Relaxed point defects in GaAlAsP (I212121)

Each is one defect in a periodic cell, named by the atoms that it adds and removes. Nearby atoms may have rearranged, and its site needn't be the most stable one. Unless it was free, the lattice is the bulk crystal's, which may come from another functional.

One P vacancy (Al12As12Ga12P11, charge +3), relaxed in r2SCAN+rVV10:
47
Lattice="8.3347 2.7773 5.5474 8.3347 -2.7773 -5.5474 0 11.1092 0" pbc="T T T"
As 8.39 1.378 -4.151
As 8.281 6.942 -4.164
Ga 6.866 -0.012 -2.779
Ga 12.396 0.025 -2.8
Ga 4.29 8.319 -2.775
Ga 9.781 8.35 -2.792
Ga 4.216 2.748 -2.748
Ga 9.78 2.789 -2.736
Ga 6.89 5.534 -2.742
Ga 12.424 5.576 -2.727
As 2.798 9.728 -1.451
P 5.576 1.388 -1.392
P 11.106 1.392 -1.389
As 13.889 4.143 -1.417
As 8.336 4.163 -1.383
P 5.585 6.95 -1.389
P 11.077 6.95 -1.399
As 8.34 9.73 -1.405
As 13.861 9.755 -1.358
As 2.806 4.168 -1.322
Al 4.167 0.083 -0.031
Al 9.715 0.059 -0.038
Al 15.292 0.096 -0.022
Al 1.387 2.68 -0.011
Al 6.938 2.73 -0.015
Al 12.488 2.689 0.004
Al 4.221 5.649 0.002
Al 9.728 5.597 -0.016
Al 12.484 8.245 -0.042
Al 6.982 8.277 -0.038
Al 14.993 5.336 0.308
Al 1.694 8.557 0.296
P 2.781 1.378 1.37
P 8.367 1.405 1.363
P 13.899 1.385 1.37
As 5.555 4.16 1.384
As 11.119 4.165 1.374
P 2.813 6.905 1.423
P 8.309 6.915 1.366
P 13.85 6.983 1.42
As 5.54 9.669 1.354
As 11.143 9.761 1.36
Ga 9.958 8.044 2.488
Ga 6.71 11.394 2.482
Ga 9.647 2.813 2.762
Ga 7.02 5.518 2.771
P 8.342 4.169 4.151

One P vacancy (Al12As12Ga12P11, charge -3), loosely relaxed in r2SCAN+rVV10:
47
Lattice="8.3347 2.7773 5.5474 8.3347 -2.7773 -5.5474 0 11.1092 0" pbc="T T T"
As 8.334 1.495 -4.339
As 8.34 6.97 -4.122
Ga 6.935 0.053 -2.866
Ga 4.33 2.815 -2.871
Ga 9.777 2.73 -2.808
Ga 6.826 5.547 -2.809
Ga 12.409 0.017 -2.75
Ga 9.798 8.336 -2.743
P 5.542 1.349 -1.43
As 2.831 4.131 -1.444
As 8.296 4.122 -1.396
P 11.135 6.927 -1.378
P 5.525 6.955 -1.405
As 13.83 9.737 -1.368
As 8.355 9.778 -1.391
P 11.127 1.441 -1.336
As 14.117 4.361 -1.313
As 2.622 9.597 -1.322
Al 4.11 -0.007 -0.041
Al 15.26 0.056 -0.001
Al 6.929 2.632 0.03
Al 1.428 2.716 -0.016
Al 12.606 2.813 -0.048
Al 4.145 5.604 -0.013
Al 9.71 5.586 -0.033
Al 6.939 8.272 -0.025
Al 9.73 0.087 0.075
Al 1.144 8.002 0.089
Al 12.472 8.281 0.075
P 14.042 6.92 1.211
P 8.33 6.911 1.314
As 5.547 9.735 1.339
P 2.786 1.369 1.384
P 13.874 1.398 1.384
As 11.125 4.147 1.373
As 5.546 4.151 1.376
P 2.82 6.928 1.438
P 8.258 1.292 1.481
As 10.979 9.651 1.495
Ga 9.622 2.725 2.775
Ga 6.983 5.592 2.754
Ga 4.182 8.305 2.784
Ga 12.475 11.105 2.769
Ga 9.317 8.349 3.062
Ga 7.048 10.824 3.076
P 8.329 4.174 4.15
Al 7.632 9.031 4.993

One P vacancy (Al12As12Ga12P11, charge +1), loosely relaxed in r2SCAN+rVV10:
47
Lattice="8.3347 2.7773 5.5474 8.3347 -2.7773 -5.5474 0 11.1092 0" pbc="T T T"
As 8.347 1.439 -4.219
As 8.317 6.899 -4.186
Ga 6.87 0.035 -2.806
Ga 12.445 -0.01 -2.793
Ga 4.245 2.761 -2.815
Ga 9.795 2.768 -2.765
Ga 6.875 5.546 -2.752
Ga 12.396 5.562 -2.806
Ga 9.786 8.316 -2.801
Ga 4.247 8.356 -2.763
P 5.536 1.372 -1.386
P 11.161 1.4 -1.388
As 8.327 4.142 -1.354
As 2.809 4.173 -1.367
As 13.928 4.246 -1.404
P 11.091 6.941 -1.393
P 5.565 6.956 -1.384
As 2.732 9.657 -1.364
As 8.347 9.745 -1.422
As 13.892 9.705 -1.345
Al 15.383 5.76 -0.095
Al 1.249 8.141 -0.079
Al 4.148 0.045 0.016
Al 9.735 0.085 -0.021
Al 15.285 0.071 0.011
Al 1.394 2.71 -0.008
Al 6.927 2.673 0.027
Al 12.539 2.75 -0.006
Al 4.187 5.633 0.009
Al 9.722 5.623 0.011
Al 12.479 8.243 0.01
Al 6.959 8.29 -0.026
P 2.735 6.921 1.349
P 8.349 1.349 1.434
P 2.78 1.385 1.383
P 13.896 1.405 1.377
As 5.562 4.161 1.388
As 11.112 4.156 1.374
P 8.315 6.963 1.392
P 13.92 6.954 1.361
As 5.582 9.708 1.406
As 11.119 9.766 1.391
Ga 9.714 8.305 2.742
Ga 9.667 2.777 2.79
Ga 6.997 5.561 2.78
Ga 7.031 11.063 2.853
P 8.332 4.171 4.16

One P vacancy (Al12As12Ga12P11, charge -1), relaxed in r2SCAN+rVV10:
47
Lattice="8.3347 2.7773 5.5474 8.3347 -2.7773 -5.5474 0 11.1092 0" pbc="T T T"
As 8.36 1.357 -4.251
As 8.315 6.985 -4.158
Ga 4.346 2.78 -2.879
Ga 6.887 -0.002 -2.797
Ga 12.422 -0.002 -2.765
Ga 9.773 2.783 -2.839
Ga 6.874 5.547 -2.809
Ga 9.792 8.333 -2.757
As 2.833 4.115 -1.452
As 13.875 4.17 -1.475
P 5.586 1.381 -1.396
P 11.094 1.401 -1.393
As 8.331 4.157 -1.395
P 5.548 6.95 -1.396
P 11.118 6.94 -1.395
As 8.339 9.736 -1.377
As 2.809 9.75 -1.338
As 13.841 9.755 -1.308
Al 15.59 5.594 -0.382
Al 1.08 8.338 -0.279
Al 15.246 0.111 0.026
Al 1.464 2.666 -0.036
Al 6.959 2.694 0.014
Al 12.514 2.723 -0.034
Al 4.113 5.628 -0.044
Al 9.722 5.625 -0.02
Al 6.943 8.27 0.027
Al 4.277 0.045 0.089
Al 9.729 0.063 0.059
Al 12.458 8.264 0.077
P 14.065 6.897 1.2
P 2.62 6.994 1.209
As 5.504 4.144 1.341
As 11.152 4.189 1.342
P 2.806 1.352 1.398
P 13.845 1.402 1.4
P 8.317 6.897 1.366
P 8.359 1.413 1.45
As 10.939 9.635 1.555
As 5.748 9.79 1.556
Ga 6.971 5.506 2.709
Ga 4.065 8.359 2.654
Ga 9.717 2.824 2.773
Ga 12.499 11.083 2.774
Ga 9.263 8.246 3.156
Ga 7.39 11.176 3.261
P 8.33 4.172 4.15

One P vacancy (Al12As12Ga12P11, charge +2, atomic moments summing to 0.3 μB), relaxed in r2SCAN+rVV10:
47
Lattice="8.3347 2.7773 5.5474 8.3347 -2.7773 -5.5474 0 11.1092 0" pbc="T T T"
As 8.37 1.399 -4.171
As 8.297 6.93 -4.165
Ga 6.868 0.008 -2.789
Ga 12.416 0.011 -2.794
Ga 4.238 2.752 -2.784
Ga 12.409 5.564 -2.765
Ga 4.271 8.339 -2.773
Ga 9.787 8.333 -2.793
Ga 9.786 2.779 -2.744
Ga 6.88 5.545 -2.743
P 5.558 1.379 -1.391
P 11.131 1.4 -1.383
As 8.33 4.157 -1.368
As 13.904 4.187 -1.412
P 11.089 6.947 -1.396
P 5.569 6.953 -1.383
As 2.777 9.702 -1.41
As 8.344 9.734 -1.411
As 2.815 4.159 -1.342
As 13.865 9.739 -1.344
Al 4.161 0.069 -0.006
Al 9.722 0.074 -0.033
Al 15.289 0.086 -0.003
Al 1.392 2.694 -0.003
Al 6.931 2.703 0.002
Al 12.512 2.723 0.003
Al 4.202 5.637 0.01
Al 9.73 5.609 -0.006
Al 12.48 8.243 -0.009
Al 6.972 8.279 -0.034
Al 15.194 5.546 0.104
Al 1.477 8.35 0.109
P 2.782 1.379 1.38
P 8.362 1.389 1.392
P 13.897 1.398 1.373
As 5.558 4.156 1.386
As 11.116 4.165 1.376
P 2.778 6.91 1.396
P 8.307 6.926 1.374
P 13.884 6.971 1.398
As 5.548 9.676 1.368
As 11.131 9.769 1.371
Ga 9.859 8.145 2.589
Ga 6.832 11.261 2.629
Ga 9.661 2.799 2.778
Ga 7.005 5.533 2.777
P 8.339 4.17 4.158

One P vacancy (Al12As12Ga12P11, charge -2, atomic moments summing to 0.4 μB), relaxed in r2SCAN+rVV10:
47
Lattice="8.3347 2.7773 5.5474 8.3347 -2.7773 -5.5474 0 11.1092 0" pbc="T T T"
As 8.352 1.475 -4.327
As 8.316 6.967 -4.131
Ga 6.922 0.052 -2.855
Ga 4.35 2.789 -2.881
Ga 12.405 0.011 -2.764
Ga 9.777 2.74 -2.804
Ga 6.829 5.543 -2.796
Ga 9.797 8.327 -2.751
As 2.859 4.111 -1.454
P 5.558 1.353 -1.414
As 8.303 4.126 -1.39
As 14.047 4.321 -1.375
P 11.126 6.929 -1.382
P 5.531 6.96 -1.395
As 8.354 9.772 -1.401
P 11.125 1.427 -1.349
As 2.669 9.629 -1.327
As 13.817 9.756 -1.337
Al 15.868 6.061 -0.526
Al 4.158 0.006 0.004
Al 15.255 0.081 0.01
Al 6.935 2.65 0.035
Al 1.444 2.709 -0.033
Al 12.585 2.795 -0.044
Al 4.138 5.608 -0.024
Al 9.713 5.591 -0.029
Al 1.106 8.098 -0.019
Al 6.952 8.277 -0.014
Al 9.733 0.074 0.072
Al 12.463 8.271 0.083
P 14.055 6.913 1.206
P 8.332 6.906 1.326
P 2.784 1.364 1.385
P 13.865 1.407 1.39
As 5.532 4.153 1.373
As 11.134 4.157 1.365
P 2.746 6.937 1.363
As 5.615 9.749 1.418
P 8.292 1.328 1.486
As 10.965 9.639 1.517
Ga 6.984 5.569 2.738
Ga 4.128 8.322 2.739
Ga 9.653 2.761 2.782
Ga 12.484 11.092 2.767
Ga 9.327 8.28 3.091
Ga 7.115 10.966 3.13
P 8.33 4.178 4.153

One As vacancy (Al12As11Ga12P12, charge +3), relaxed in r2SCAN+rVV10:
47
Lattice="8.3347 2.7773 5.5474 8.3347 -2.7773 -5.5474 0 11.1092 0" pbc="T T T"
As 8.38 1.379 -4.158
As 8.294 6.947 -4.152
Ga 6.593 0.281 -3.039
Ga 10.074 8.05 -3.032
Ga 12.497 -0.016 -2.77
Ga 9.784 2.817 -2.762
Ga 6.879 5.517 -2.757
Ga 12.46 5.519 -2.776
Ga 4.181 8.352 -2.755
P 5.527 1.431 -1.368
P 11.137 1.393 -1.439
As 2.762 4.166 -1.379
As 8.342 4.174 -1.38
As 13.926 4.17 -1.386
P 5.527 6.93 -1.428
P 11.163 6.931 -1.352
As 2.739 9.729 -1.385
As 13.927 9.731 -1.374
Al 4.152 0.054 -0.043
Al 15.306 0.098 -0.024
Al 1.386 2.687 -0.026
Al 6.959 2.737 -0.016
Al 12.506 2.735 -0.034
Al 4.141 5.604 0.002
Al 9.73 5.603 -0.014
Al 15.281 5.63 0.01
Al 1.389 8.262 0.011
Al 12.56 8.283 -0.006
Al 10.005 0.34 0.262
Al 6.672 7.995 0.259
P 2.806 1.411 1.381
P 8.298 1.387 1.387
P 13.868 1.357 1.374
As 5.557 4.164 1.36
As 11.113 4.158 1.367
P 2.779 6.944 1.386
P 8.375 6.94 1.388
P 13.893 6.939 1.394
As 11.106 9.668 1.38
As 5.566 9.773 1.383
Ga 12.521 5.586 2.75
Ga 9.649 2.799 2.762
Ga 6.998 5.538 2.761
Ga 9.634 8.341 2.816
Ga 7.035 11.1 2.814
P 8.338 4.178 4.139
P 8.336 9.724 4.185

One As vacancy (Al12As11Ga12P12, charge -3), loosely relaxed in r2SCAN+rVV10:
47
Lattice="8.3347 2.7773 5.5474 8.3347 -2.7773 -5.5474 0 11.1092 0" pbc="T T T"
As 8.351 6.929 -4.234
As 8.249 1.271 -4.037
Ga 12.349 -0.005 -2.764
Ga 9.757 2.727 -2.778
Ga 6.868 5.609 -2.794
Ga 4.308 8.305 -2.785
Ga 4.211 2.776 -2.742
Ga 6.894 -0.323 -2.419
Ga 9.464 8.354 -2.45
As 13.871 4.123 -1.419
As 8.331 4.176 -1.386
P 11.172 6.904 -1.433
As 2.805 9.704 -1.377
As 13.866 9.732 -1.386
P 10.95 1.266 -1.332
P 5.489 1.398 -1.339
As 2.804 4.218 -1.324
P 5.784 7.139 -1.348
Al 7.65 8.985 -0.616
Al 4.297 5.74 -0.052
Al 15.281 0.094 -0.025
Al 12.43 2.625 -0.036
Al 6.926 2.697 0.013
Al 15.26 5.536 0.049
Al 9.763 5.637 -0.01
Al 1.378 8.227 -0.039
Al 12.486 8.241 -0.002
Al 9.426 10.883 0.03
Al 4.116 0.086 0.103
Al 1.388 2.729 0.076
P 8.354 7.086 1.207
As 5.704 9.682 1.195
P 13.876 1.406 1.339
P 8.33 1.393 1.427
As 11.115 4.145 1.382
As 5.547 4.185 1.388
P 2.794 6.925 1.37
P 13.884 6.929 1.4
As 11.14 9.715 1.409
P 2.635 1.329 1.513
Ga 7.073 5.646 2.667
Ga 9.662 8.293 2.745
Ga 4.189 8.364 2.681
Ga 6.947 11.09 2.749
Ga 9.658 2.77 2.799
P 8.354 4.236 4.138
P 8.292 9.663 4.16

One As vacancy (Al12As11Ga12P12, charge +1), loosely relaxed in r2SCAN+rVV10:
47
Lattice="8.3347 2.7773 5.5474 8.3347 -2.7773 -5.5474 0 11.1092 0" pbc="T T T"
As 8.358 1.344 -4.112
As 8.316 6.978 -4.144
Ga 12.46 0.018 -2.776
Ga 4.232 2.758 -2.78
Ga 9.805 2.789 -2.76
Ga 6.869 5.553 -2.777
Ga 6.888 -0.015 -2.695
Ga 9.773 8.335 -2.726
P 11.094 1.347 -1.387
As 2.819 4.182 -1.378
As 8.336 4.173 -1.38
As 13.874 4.158 -1.381
P 5.575 7.003 -1.43
P 11.139 6.956 -1.375
As 2.752 9.721 -1.385
As 13.909 9.732 -1.378
P 5.541 1.372 -1.336
Al 9.644 -0.023 -0.083
Al 7.016 8.362 -0.108
Al 4.122 0.052 0.033
Al 15.301 0.097 -0.027
Al 1.4 2.715 -0.02
Al 6.948 2.714 0.009
Al 12.493 2.692 0.021
Al 9.741 5.621 -0.006
Al 15.261 5.584 0.033
Al 4.205 5.66 -0.005
Al 1.392 8.272 0.022
Al 12.532 8.266 0.007
P 8.353 7 1.326
As 5.595 9.734 1.347
As 11.077 9.691 1.341
P 8.317 1.334 1.354
P 2.746 1.419 1.433
P 13.931 1.381 1.416
As 5.565 4.181 1.367
As 11.117 4.16 1.378
P 2.787 6.94 1.381
P 13.893 6.927 1.401
Ga 9.656 2.758 2.737
Ga 6.998 5.599 2.734
Ga 4.115 8.33 2.737
Ga 12.524 11.128 2.737
Ga 9.658 8.332 2.787
Ga 7.014 11.093 2.797
P 8.345 4.192 4.111
P 8.329 9.7 4.203

One As vacancy (Al12As11Ga12P12, charge -1), loosely relaxed in r2SCAN+rVV10:
47
Lattice="8.3347 2.7773 5.5474 8.3347 -2.7773 -5.5474 0 11.1092 0" pbc="T T T"
As 8.333 6.907 -4.191
As 8.35 1.414 -4.098
Ga 12.366 -0.023 -2.762
Ga 4.215 2.763 -2.753
Ga 9.844 2.824 -2.777
Ga 6.854 5.517 -2.848
Ga 9.392 8.243 -2.361
Ga 7.252 0.061 -2.262
P 5.572 6.965 -1.488
As 2.769 4.184 -1.378
As 8.329 4.175 -1.391
As 13.91 4.152 -1.388
P 11.176 6.885 -1.446
As 2.784 9.719 -1.385
As 13.886 9.736 -1.38
P 5.493 1.425 -1.29
P 11.114 1.404 -1.347
Al 7.31 8.273 -0.422
Al 9.373 0.11 -0.302
Al 15.292 0.088 0.031
Al 6.901 2.764 0.038
Al 9.804 5.573 -0.027
Al 15.278 5.609 0.013
Al 4.204 5.655 -0.041
Al 1.39 8.257 -0.027
Al 12.456 8.266 -0.036
Al 4.104 0.069 0.107
Al 1.389 2.707 0.067
Al 12.597 2.67 0.091
As 5.744 9.67 1.18
As 10.948 9.775 1.194
P 8.368 6.929 1.291
P 2.817 6.966 1.345
P 8.305 1.42 1.383
As 11.14 4.121 1.398
As 5.509 4.193 1.405
P 13.836 6.918 1.363
P 2.592 1.308 1.577
P 14.08 1.455 1.559
Ga 7.023 5.573 2.744
Ga 4.217 8.337 2.666
Ga 9.65 8.337 2.714
Ga 6.993 11.108 2.741
Ga 12.535 11.139 2.666
Ga 9.655 2.769 2.785
P 8.321 9.71 4.146
P 8.342 4.19 4.159

One As vacancy (Al12As11Ga12P12, charge -2, atomic moments summing to 0.4 μB), relaxed in r2SCAN+rVV10:
47
Lattice="8.3347 2.7773 5.5474 8.3347 -2.7773 -5.5474 0 11.1092 0" pbc="T T T"
As 8.359 6.952 -4.194
As 8.259 1.278 -4.018
Ga 12.378 -0.008 -2.774
Ga 9.77 2.75 -2.784
Ga 6.872 5.587 -2.812
Ga 4.25 8.329 -2.827
Ga 4.197 2.782 -2.743
Ga 6.906 -0.242 -2.352
Ga 9.513 8.326 -2.39
P 11.006 1.306 -1.355
As 13.891 4.128 -1.411
As 8.334 4.18 -1.389
P 11.208 6.884 -1.433
P 5.715 7.107 -1.413
As 2.789 9.707 -1.38
As 13.887 9.737 -1.383
P 5.465 1.418 -1.317
As 2.787 4.212 -1.327
Al 7.497 8.795 -0.626
Al 9.483 10.979 -0.063
Al 15.291 0.103 -0.006
Al 6.921 2.716 0.01
Al 12.469 2.651 -0.007
Al 9.774 5.631 -0.02
Al 4.274 5.724 -0.048
Al 1.379 8.243 -0.018
Al 12.503 8.241 -0.013
Al 4.102 0.081 0.109
Al 1.382 2.715 0.084
Al 15.266 5.542 0.059
P 8.354 7.077 1.205
As 5.711 9.68 1.19
P 8.317 1.373 1.395
P 13.911 1.424 1.391
As 11.114 4.148 1.383
As 5.548 4.194 1.385
P 2.799 6.93 1.366
P 13.876 6.925 1.4
As 11.089 9.703 1.352
P 2.632 1.326 1.542
Ga 7.067 5.639 2.676
Ga 4.21 8.338 2.673
Ga 9.659 2.76 2.781
Ga 9.649 8.299 2.75
Ga 6.96 11.08 2.756
P 8.355 4.221 4.131
P 8.3 9.674 4.178

One Ga vacancy (Al12As12Ga11P12, charge -3), loosely relaxed in r2SCAN+rVV10:
47
Lattice="8.3347 2.7773 5.5474 8.3347 -2.7773 -5.5474 0 11.1092 0" pbc="T T T"
As 8.34 1.372 -4.175
As 8.475 7.083 -4.029
Ga 6.939 5.623 -2.852
Ga 12.37 -0.063 -2.843
Ga 4.248 2.779 -2.777
Ga 9.784 2.778 -2.777
Ga 4.228 8.332 -2.778
Ga 6.938 -0.065 -2.701
Ga 12.369 5.619 -2.709
As 8.474 9.584 -1.524
P 5.569 1.387 -1.393
P 11.104 1.372 -1.389
As 2.779 4.184 -1.392
As 8.34 4.186 -1.38
As 13.884 4.164 -1.388
P 5.569 6.954 -1.387
P 11.023 7.025 -1.431
As 2.783 9.72 -1.365
As 13.871 9.731 -1.372
Al 9.646 0.004 -0.063
Al 6.997 8.346 -0.056
Al 4.128 0.142 0.037
Al 1.454 2.673 0.024
Al 6.949 2.722 -0.01
Al 12.507 2.685 -0.002
Al 4.172 5.648 -0.004
Al 15.283 5.611 0.002
Al 9.789 5.659 -0.03
Al 12.465 8.191 -0.042
Al 1.313 8.331 0.058
Al 15.332 11.098 0.051
P 2.687 1.309 1.427
P 8.328 1.377 1.379
P 13.905 1.382 1.382
As 11.114 4.149 1.387
As 5.549 4.168 1.381
P 8.334 6.944 1.369
P 13.907 6.947 1.387
P 2.77 6.961 1.383
As 5.535 9.712 1.366
As 11.117 9.722 1.358
Ga 9.652 2.764 2.786
Ga 7.019 5.556 2.77
Ga 9.652 8.346 2.756
Ga 6.967 11.109 2.771
P 8.332 4.166 4.171
P 8.329 9.735 4.163

One Ga vacancy (Al12As12Ga11P12, charge -2, atomic moments summing to 0.6 μB), loosely relaxed in r2SCAN+rVV10:
47
Lattice="8.3347 2.7773 5.5474 8.3347 -2.7773 -5.5474 0 11.1092 0" pbc="T T T"
As 8.327 1.372 -4.154
As 8.502 7.087 -4.006
Ga 6.921 5.627 -2.867
Ga 12.389 -0.043 -2.798
Ga 4.236 2.778 -2.778
Ga 9.786 2.779 -2.777
Ga 12.39 5.601 -2.756
Ga 4.217 8.333 -2.777
Ga 6.922 -0.07 -2.686
P 11.067 7.011 -1.453
As 8.502 9.579 -1.546
P 5.556 1.387 -1.386
P 11.103 1.378 -1.377
As 2.775 4.158 -1.367
As 8.327 4.185 -1.399
As 13.883 4.169 -1.384
P 5.571 6.951 -1.398
As 2.771 9.725 -1.378
As 13.897 9.736 -1.364
Al 9.644 0.002 -0.057
Al 9.745 5.671 -0.057
Al 7.003 8.339 -0.074
Al 4.134 0.106 0.034
Al 6.942 2.718 -0.01
Al 12.506 2.691 0.001
Al 4.171 5.642 -0.006
Al 15.277 5.616 0.004
Al 12.47 8.229 -0.04
Al 1.41 2.662 0.051
Al 1.308 8.331 0.052
Al 15.338 11.104 0.068
P 2.732 1.322 1.447
P 8.329 1.382 1.374
P 13.907 1.383 1.392
As 5.549 4.165 1.379
As 11.109 4.174 1.361
P 8.331 6.949 1.368
P 13.89 6.947 1.38
P 2.769 6.956 1.37
As 5.562 9.708 1.358
As 11.106 9.717 1.372
Ga 9.649 2.779 2.768
Ga 7.008 5.556 2.771
Ga 9.65 8.33 2.774
Ga 6.979 11.11 2.771
P 8.33 4.162 4.172
P 8.329 9.727 4.167

One Al vacancy (Al11As12Ga12P12, charge -3), loosely relaxed in r2SCAN+rVV10:
47
Lattice="8.3347 2.7773 5.5474 8.3347 -2.7773 -5.5474 0 11.1092 0" pbc="T T T"
As 8.471 1.239 -4.335
As 8.345 6.963 -4.175
Ga 9.706 2.713 -2.853
Ga 12.387 -0.066 -2.834
Ga 6.921 0.099 -2.841
Ga 12.436 5.541 -2.769
Ga 6.881 5.57 -2.787
Ga 4.235 8.36 -2.784
Ga 9.862 8.386 -2.825
Ga 4.163 2.861 -2.689
P 5.543 1.392 -1.384
P 11.109 1.393 -1.403
As 8.339 4.167 -1.386
As 13.906 4.172 -1.377
P 11.116 6.946 -1.375
P 5.557 6.958 -1.387
As 2.776 9.746 -1.38
As 8.335 9.732 -1.402
As 13.901 9.742 -1.373
As 2.637 4.046 -1.22
Al 15.341 0.134 -0.065
Al 4.117 5.581 -0.074
Al 9.727 0.068 -0.013
Al 6.927 2.711 -0.002
Al 12.498 2.713 -0.009
Al 9.731 5.616 0.015
Al 1.397 8.268 -0.002
Al 6.973 8.266 -0.003
Al 12.526 8.267 0.002
Al 4.126 0.122 0.061
Al 15.333 5.573 0.076
P 2.689 1.472 1.295
P 8.334 1.384 1.383
P 13.905 1.398 1.372
As 5.538 4.171 1.367
As 11.118 4.162 1.398
P 2.778 6.931 1.381
P 8.337 6.937 1.396
P 13.889 6.934 1.395
As 5.559 9.712 1.37
As 11.113 9.715 1.384
Ga 9.577 2.841 2.827
Ga 7.038 5.475 2.812
Ga 9.722 8.275 2.844
Ga 7.003 11.102 2.785
P 8.333 9.716 4.172
P 8.429 4.282 4.25

One Al vacancy (Al11As12Ga12P12, charge -2, atomic moments summing to 0.6 μB), loosely relaxed in r2SCAN+rVV10:
47
Lattice="8.3347 2.7773 5.5474 8.3347 -2.7773 -5.5474 0 11.1092 0" pbc="T T T"
As 8.505 1.222 -4.352
As 8.344 6.967 -4.185
Ga 6.924 0.089 -2.861
Ga 12.408 -0.047 -2.811
Ga 9.702 2.704 -2.843
Ga 12.431 5.549 -2.765
Ga 6.88 5.569 -2.785
Ga 4.229 8.355 -2.779
Ga 9.824 8.417 -2.849
Ga 4.172 2.811 -2.711
P 5.568 1.388 -1.4
P 11.104 1.378 -1.389
As 8.341 4.17 -1.392
As 13.901 4.17 -1.374
P 5.544 6.943 -1.39
P 11.112 6.98 -1.405
As 8.323 9.736 -1.406
As 13.912 9.74 -1.361
As 2.772 9.75 -1.393
As 2.683 4.055 -1.241
Al 15.348 0.149 -0.067
Al 4.14 0.12 0.021
Al 9.72 0.051 0.005
Al 6.937 2.711 -0.004
Al 12.491 2.71 -0.011
Al 4.133 5.585 -0.009
Al 9.728 5.637 -0.008
Al 1.404 8.268 -0.002
Al 6.948 8.266 -0.005
Al 12.517 8.266 0.004
Al 15.319 5.556 0.09
P 2.738 1.501 1.284
P 8.329 1.378 1.39
P 13.904 1.395 1.367
As 5.56 4.165 1.387
As 11.106 4.167 1.377
P 2.772 6.933 1.4
P 8.325 6.936 1.39
P 13.884 6.937 1.403
As 5.547 9.72 1.375
As 11.111 9.688 1.416
Ga 9.571 2.844 2.816
Ga 7.04 5.483 2.825
Ga 6.995 11.099 2.787
Ga 9.656 8.264 2.854
P 8.321 9.71 4.193
P 8.462 4.304 4.253

One interstitial P atom (Al12As12Ga12P13, charge +1), relaxed in r2SCAN+rVV10:
49
Lattice="8.3347 2.7773 5.5474 8.3347 -2.7773 -5.5474 0 11.1092 0" pbc="T T T"
As 8.354 6.998 -4.21
As 8.28 1.379 -4.144
Ga 7.007 -0.153 -2.782
Ga 12.37 0.044 -2.751
Ga 9.75 2.787 -2.795
Ga 12.394 5.524 -2.829
Ga 6.928 5.651 -2.799
Ga 9.84 8.319 -2.805
Ga 5.065 2.71 -2.719
P 11.072 1.463 -1.352
As 8.312 4.199 -1.414
As 13.843 4.192 -1.379
As 2.431 4.369 -1.36
P 11.101 6.908 -1.416
P 5.516 6.954 -1.437
As 8.408 9.624 -1.367
As 13.797 9.731 -1.374
As 2.755 9.758 -1.398
P 5.921 1.214 -1.242
Al 4.102 0.198 -0.084
Al 4.155 5.611 -0.063
Al 15.318 5.615 -0.059
Al 9.595 5.733 -0.063
Al 9.697 0.077 -0.017
Al 15.191 0.067 0.002
Al 1.267 2.693 0.004
Al 12.425 8.249 -0.016
Al 1.366 8.287 -0.04
Al 6.854 8.295 -0.031
Al 7.057 2.747 0.086
Al 12.482 2.772 0.06
As 5.503 4.144 1.344
As 10.782 4.135 1.334
P 2.732 6.911 1.324
P 14.004 7.036 1.3
As 5.432 9.742 1.315
P 8.266 1.286 1.423
P 13.846 1.4 1.416
P 2.741 1.451 1.38
P 8.2 6.97 1.365
As 11.076 9.727 1.351
Ga 9.46 8.473 2.638
Ga 9.473 2.657 2.819
Ga 6.915 5.549 2.764
Ga 6.836 11.095 2.756
Ga 12.501 11.115 2.764
P 11.3 5.04 3.406
P 8.254 9.801 4.12
P 8.211 4.153 4.154

One interstitial P atom (Al12As12Ga12P13, charge -1), loosely relaxed in r2SCAN+rVV10:
49
Lattice="8.3347 2.7773 5.5474 8.3347 -2.7773 -5.5474 0 11.1092 0" pbc="T T T"
As 8.411 1.481 -4.216
As 8.375 6.93 -4.167
Ga 12.47 -0.033 -2.774
Ga 7.009 0.095 -2.812
Ga 9.873 2.85 -2.833
Ga 6.929 5.558 -2.762
Ga 9.826 8.297 -2.751
Ga 4.262 2.784 -2.747
Ga 4.46 8.506 -2.62
P 11.149 1.441 -1.478
P 5.638 1.411 -1.392
As 8.426 4.203 -1.385
As 13.906 4.176 -1.381
P 11.218 6.921 -1.424
As 13.994 9.672 -1.449
As 8.399 9.785 -1.425
As 2.843 4.102 -1.261
P 5.663 6.961 -1.335
As 2.831 9.765 -1.35
Al 9.909 0.037 0.002
Al 15.297 0.044 0.007
Al 4.25 0.093 0.012
Al 7.071 2.695 -0.018
Al 12.532 2.692 -0.013
Al 4.258 5.62 0.011
Al 9.806 5.68 0.036
Al 15.247 5.663 0.025
Al 1.442 8.276 -0.007
Al 7.098 8.273 0.033
Al 12.52 8.326 0.026
Al 1.421 2.666 0.06
P 11.964 10.474 0.986
As 10.305 8.828 1.054
P 8.485 1.36 1.346
P 2.868 6.974 1.325
As 5.657 9.722 1.347
P 2.813 1.341 1.414
P 14.039 1.508 1.384
As 5.587 4.078 1.358
As 11.171 4.171 1.39
P 13.879 6.983 1.43
P 8.261 6.784 1.479
Ga 4.168 8.349 2.716
Ga 7.119 11.124 2.701
Ga 9.714 2.79 2.77
Ga 6.941 5.429 2.832
Ga 9.479 8.083 3.092
P 8.378 4.135 4.191
P 8.315 9.748 4.223
